Relaxed surfaces of HfNb2O6 (P42/mnm)

Miller indices refer to the conventional cell with roughly a = 4.9 Å, c = 9.2 Å. A slab's termination, or an adsorbate's site, needn't be the most stable one. Unless it was free, the lattice is the bulk crystal's, which may come from another functional.

A (100) slab (6 Hf, 12 Nb and 36 O atoms), relaxed in r2SCAN:
54
Lattice="4.9122 0 0 0 9.0345 0 0 0 29.3597" pbc="T T F"
O 1.976 2.995 7.549
O 1.976 6.04 7.549
O 1.68 0 7.589
Nb 2.219 1.529 8.64
Nb 2.219 7.505 8.64
Hf 2.809 4.517 8.782
O 3.476 0 9.307
O 3.589 2.74 9.479
O 3.589 6.294 9.479
O 0.954 1.518 9.993
O 1.279 4.517 9.95
O 0.954 7.516 9.993
Hf 4.609 0 11.044
Nb 4.89 3.238 10.998
Nb 4.89 5.796 10.998
O 3.755 1.551 11.993
O 3.755 7.484 11.993
O 3.811 4.517 12.125
O 1.326 0 12.287
O 1.367 3.003 12.465
O 1.367 6.031 12.465
Nb 2.278 1.359 13.464
Hf 2.345 4.517 13.458
Nb 2.278 7.675 13.464
O 3.463 0 14.364
O 3.385 2.953 14.506
O 3.385 6.082 14.506
O 0.929 1.564 14.854
O 0.929 7.47 14.854
O 1.007 4.517 14.996
Hf 4.802 0 15.901
Nb 4.734 3.158 15.895
Nb 4.734 5.877 15.895
O 3.823 1.514 16.895
O 3.823 7.52 16.895
O 3.782 4.517 17.073
O 1.355 0 17.235
O 1.299 2.966 17.366
O 1.299 6.068 17.366
Hf 2.153 4.517 18.316
Nb 2.434 1.279 18.362
Nb 2.434 7.755 18.362
O 3.735 0 19.409
O 3.41 2.999 19.366
O 3.41 6.035 19.366
O 1.133 1.777 19.881
O 1.133 7.258 19.881
O 1.02 4.517 20.053
Hf 0.353 0 20.578
Nb 4.675 2.988 20.72
Nb 4.675 6.046 20.72
O 4.432 1.523 21.811
O 4.136 4.517 21.771
O 4.432 7.512 21.811

A (110) slab (6 Hf, 12 Nb and 36 O atoms), relaxed in r2SCAN:
54
Lattice="6.9469 0 0 0 9.0345 0 0 0 24.8873" pbc="T T F"
O 0 0 7.715
O 0 2.927 7.672
O 0 6.107 7.672
O 2.096 4.517 8.636
O 4.851 4.517 8.636
O 2.129 1.581 8.8
O 4.818 1.581 8.8
O 2.129 7.454 8.8
O 4.818 7.454 8.8
Hf 3.473 0 8.94
Nb 0 1.518 8.855
Hf 0 4.517 8.872
Nb 0 7.516 8.855
Nb 3.473 3.14 9.191
Nb 3.473 5.894 9.191
O 0 0 10.307
O 0 3.017 10.374
O 0 6.017 10.374
O 3.473 0 10.841
O 3.473 2.944 11.041
O 3.473 6.091 11.041
Hf 0 0 12.444
Nb 3.473 1.263 12.444
O 1.409 1.547 12.444
O 5.538 1.547 12.444
Nb 0 3.129 12.444
O 1.498 4.517 12.444
Hf 3.473 4.517 12.444
O 5.448 4.517 12.444
Nb 0 5.905 12.444
O 1.409 7.487 12.444
O 5.538 7.487 12.444
Nb 3.473 7.772 12.444
O 3.473 2.944 13.846
O 3.473 6.091 13.846
O 3.473 0 14.046
O 0 3.017 14.514
O 0 6.017 14.514
O 0 0 14.58
Nb 3.473 3.14 15.696
Nb 3.473 5.894 15.696
Hf 3.473 0 15.947
Nb 0 1.518 16.032
Hf 0 4.517 16.016
Nb 0 7.516 16.032
O 2.129 1.581 16.087
O 4.818 1.581 16.087
O 2.129 7.454 16.087
O 4.818 7.454 16.087
O 2.096 4.517 16.251
O 4.851 4.517 16.251
O 0 0 17.172
O 0 2.927 17.215
O 0 6.107 17.215

A (101) slab (6 Hf, 12 Nb and 36 O atoms), relaxed in r2SCAN:
54
Lattice="4.9122 0 0 0 10.2836 0 0 0 26.907" pbc="T T F"
O 3.773 3.772 7.514
O 3.596 8.914 7.514
O 2.025 1.353 7.606
O 0.431 6.495 7.606
Nb 4.682 5.001 8.496
Nb 2.686 10.143 8.496
Hf 2.601 2.785 8.938
Hf 4.768 7.927 8.938
O 1.458 4.468 9.131
O 0.998 9.61 9.131
O 3.856 1.187 9.303
O 3.512 6.329 9.303
O 3.839 3.886 10.277
O 3.529 9.028 10.277
O 1.342 2.068 10.406
O 1.114 7.21 10.406
Nb 0.128 0.463 10.795
Nb 2.328 5.605 10.795
Nb 0.135 2.766 11.969
O 1.116 4.63 11.955
Nb 2.322 7.908 11.969
O 1.34 9.772 11.955
O 3.736 1.242 12.105
O 3.632 6.384 12.105
O 3.82 3.792 13.447
O 3.548 8.934 13.447
Hf 2.456 0.449 13.454
O 1.364 2.248 13.46
Hf 0 5.591 13.454
O 1.092 7.39 13.46
O 1.28 4.797 14.802
O 1.176 9.939 14.802
Nb 2.591 3.274 14.938
Nb 4.778 8.416 14.938
O 3.572 1.41 14.952
O 3.796 6.551 14.952
Nb 4.785 0.435 16.112
Nb 2.584 5.577 16.112
O 3.798 3.971 16.501
O 3.57 9.113 16.501
O 1.383 2.153 16.63
O 1.073 7.295 16.63
O 1.4 4.853 17.604
O 1.056 9.995 17.604
O 3.914 1.571 17.776
O 3.455 6.713 17.776
Hf 0.144 3.254 17.969
Hf 2.312 8.396 17.969
Nb 2.226 1.038 18.411
Nb 0.23 6.18 18.411
O 4.481 4.687 19.301
O 2.887 9.829 19.301
O 1.317 2.268 19.393
O 1.14 7.409 19.393

A (001) slab (8 Hf, 16 Nb and 48 O atoms), relaxed in r2SCAN:
72
Lattice="4.9122 0 0 0 9.8244 0 0 0 31.6057" pbc="T T F"
O 1.123 1.078 7.421
O 3.782 3.74 7.382
O 1.104 6.068 7.415
O 3.739 8.702 7.442
Nb 2.419 2.419 7.819
Nb 2.437 7.374 7.891
Hf 4.88 4.885 8.608
Hf 4.888 9.806 8.717
O 3.557 1.436 9.074
O 1.438 3.585 9.053
O 3.502 6.267 9.103
O 1.337 8.399 9.144
O 1.009 0.981 10.435
O 3.99 3.939 10.448
O 3.871 8.825 10.444
Nb 2.315 2.331 10.452
O 0.964 5.879 10.474
Nb 2.565 7.467 10.523
Nb 0.01 4.921 11.794
O 3.496 1.515 11.879
O 1.521 3.468 11.977
O 3.422 6.299 12.001
O 1.41 8.282 12.006
Nb 4.893 9.819 12.223
O 0.898 5.793 13.45
O 1.166 1.051 13.483
Hf 2.618 2.442 13.516
O 4.074 3.936 13.459
O 3.767 8.697 13.462
Hf 2.318 7.309 13.634
Nb 4.889 9.803 14.777
Nb 4.829 4.934 15.038
O 1.541 3.476 15.07
O 3.46 6.292 15.086
O 1.361 8.335 15.097
O 3.493 1.491 15.196
O 1.037 5.862 16.375
O 1.004 1.062 16.485
Nb 2.373 2.42 16.534
O 3.997 3.878 16.501
O 3.817 8.843 16.475
Nb 2.433 7.375 16.794
Hf 4.774 0.044 17.937
O 3.354 1.561 18.121
O 1.618 3.418 18.112
Hf 0.162 4.912 18.055
O 3.622 6.303 18.088
O 1.311 8.482 18.109
Nb 2.437 7.359 19.348
O 0.966 1.054 19.571
O 3.977 3.885 19.594
O 3.866 8.896 19.565
O 1.04 5.838 19.692
Nb 2.466 2.433 19.777
Nb 0.109 9.711 21.048
O 3.42 1.475 21.098
O 1.534 3.415 21.123
Nb 4.771 5.023 21.119
O 3.465 6.372 21.136
O 1.415 8.353 21.127
O 3.793 8.779 22.427
O 1.046 1.087 22.468
O 3.894 3.768 22.519
O 1.101 5.918 22.497
Hf 2.432 7.373 22.854
Hf 2.424 2.469 22.963
Nb 4.893 9.804 23.68
Nb 4.875 4.935 23.753
O 1.283 8.476 24.129
O 3.56 1.286 24.157
O 1.326 3.613 24.189
O 3.579 6.276 24.151
